Relaxed structures from a DFT study of the reaction SiH2(g) + Cl* → SiH2Cl* (insertion in a surface bond) at a surface Ge atom next to Si on Cl-covered Si(001)-2×1

They can include metastable forms and reference structures, such as a clean host or a free molecule. Learned potentials proposed many of the starting structures, and made any amorphous part.

A slab (Cl16GeH34Si112), relaxed in r2SCAN+rVV10 with the first 64 atoms held:
163
Lattice="15.3748 0 0 0 15.3748 0 0 0 27.5" pbc="T T F"
H 1.922 0.789 6
H 5.766 0.789 6
H 9.609 0.789 6
H 13.453 0.789 6
H 1.922 3.055 6
H 5.766 3.055 6
H 9.609 3.055 6
H 13.453 3.055 6
H 1.922 4.633 6
H 5.766 4.633 6
H 9.609 4.633 6
H 13.453 4.633 6
H 1.922 6.899 6
H 5.766 6.899 6
H 9.609 6.899 6
H 13.453 6.899 6
H 1.922 8.476 6
H 5.766 8.476 6
H 9.609 8.476 6
H 13.453 8.476 6
H 1.922 10.742 6
H 5.766 10.742 6
H 9.609 10.742 6
H 13.453 10.742 6
H 1.922 12.32 6
H 5.766 12.32 6
H 9.609 12.32 6
H 13.453 12.32 6
H 1.922 14.586 6
H 5.766 14.586 6
H 9.609 14.586 6
H 13.453 14.586 6
Si 1.922 1.922 6.968
Si 5.766 1.922 6.968
Si 9.609 1.922 6.968
Si 13.453 1.922 6.968
Si 1.922 5.766 6.968
Si 5.766 5.766 6.968
Si 9.609 5.766 6.968
Si 13.453 5.766 6.968
Si 1.922 9.609 6.968
Si 5.766 9.609 6.968
Si 9.609 9.609 6.968
Si 13.453 9.609 6.968
Si 1.922 13.453 6.968
Si 5.766 13.453 6.968
Si 9.609 13.453 6.968
Si 13.453 13.453 6.968
Si 0 1.922 8.327
Si 3.844 1.922 8.327
Si 7.687 1.922 8.327
Si 11.531 1.922 8.327
Si 0 5.766 8.327
Si 3.844 5.766 8.327
Si 7.687 5.766 8.327
Si 11.531 5.766 8.327
Si 0 9.609 8.327
Si 3.844 9.609 8.327
Si 7.687 9.609 8.327
Si 11.531 9.609 8.327
Si 0 13.453 8.327
Si 3.844 13.453 8.327
Si 7.687 13.453 8.327
Si 11.531 13.453 8.327
Si 3.873 0 9.684
Si 7.657 0 9.683
Si 11.565 0 9.685
Si 15.345 0 9.684
Si 3.861 3.84 9.676
Si 7.666 3.841 9.677
Si 11.572 3.847 9.692
Si 15.34 3.843 9.684
Si 3.866 7.687 9.683
Si 7.662 7.687 9.682
Si 11.567 7.687 9.696
Si 15.338 7.687 9.688
Si 3.861 11.535 9.676
Si 7.666 11.534 9.677
Si 11.572 11.527 9.692
Si 15.34 11.531 9.685
Si 1.922 0 10.966
Si 9.61 0 10.961
Si 1.913 3.846 10.966
Si 9.615 3.847 10.967
Si 1.914 7.687 10.969
Si 9.609 7.687 10.973
Si 1.913 11.529 10.966
Si 9.615 11.528 10.967
Si 5.767 0 11.116
Si 13.457 0 11.122
Si 5.763 3.818 11.08
Si 13.464 3.86 11.14
Si 5.766 7.687 11.101
Si 13.458 7.687 11.144
Si 13.463 11.514 11.14
Si 5.763 11.557 11.08
Si 1.921 1.923 12.288
Si 9.61 1.921 12.285
Si 1.901 5.765 12.294
Si 9.608 5.766 12.303
Si 1.901 9.609 12.294
Si 9.608 9.609 12.303
Si 1.921 13.451 12.288
Si 9.61 13.453 12.285
Si 5.75 5.73 12.449
Si 5.75 9.644 12.449
Si 5.765 1.92 12.51
Si 13.46 1.924 12.519
Si 5.765 13.454 12.51
Si 13.46 13.45 12.519
Si 13.471 5.777 12.566
Si 13.471 9.598 12.566
Si 3.77 5.735 13.709
Si 7.715 5.703 13.73
Si 3.77 9.639 13.709
Si 7.716 9.672 13.729
Si 0.098 1.926 13.777
Si 3.754 1.921 13.764
Si 7.778 1.916 13.765
Si 11.441 1.917 13.763
Si 0.119 5.799 13.842
Si 11.432 5.78 13.792
Si 0.119 9.575 13.841
Si 11.432 9.594 13.793
Si 0.098 13.448 13.777
Si 3.754 13.453 13.764
Si 7.778 13.459 13.765
Si 11.44 13.457 13.762
Ge 8.589 7.687 14.691
Si 3.295 7.687 14.894
Si 0.718 0 14.984
Si 3.137 0 14.978
Si 8.401 0 14.979
Si 10.819 0 14.978
Si 0.727 3.844 14.997
Si 3.146 3.847 14.974
Si 8.406 3.833 14.974
Si 10.825 3.84 14.97
Si 0.727 11.53 14.996
Si 3.146 11.527 14.974
Si 8.406 11.542 14.974
Si 10.825 11.535 14.97
Si 0.896 7.687 15.065
Si 11.155 7.687 15.156
Cl 13.19 7.685 16.046
Cl 4.268 7.687 16.721
Cl 0.02 -0.001 16.921
Cl 3.845 0 16.912
Cl 7.698 0 16.915
Cl 11.523 0 16.914
Cl 0.038 3.829 16.938
Cl 11.532 3.827 16.91
Cl 3.87 3.869 16.902
Cl 7.713 3.878 16.918
Cl 0.038 11.545 16.938
Cl 3.869 11.507 16.903
Cl 7.711 11.496 16.917
Cl 11.531 11.548 16.91
Cl 0.732 7.688 17.124
Cl 8.225 7.69 17.192
Si 10.385 7.688 17.372
H 10.672 6.467 18.151
H 10.675 8.906 18.154
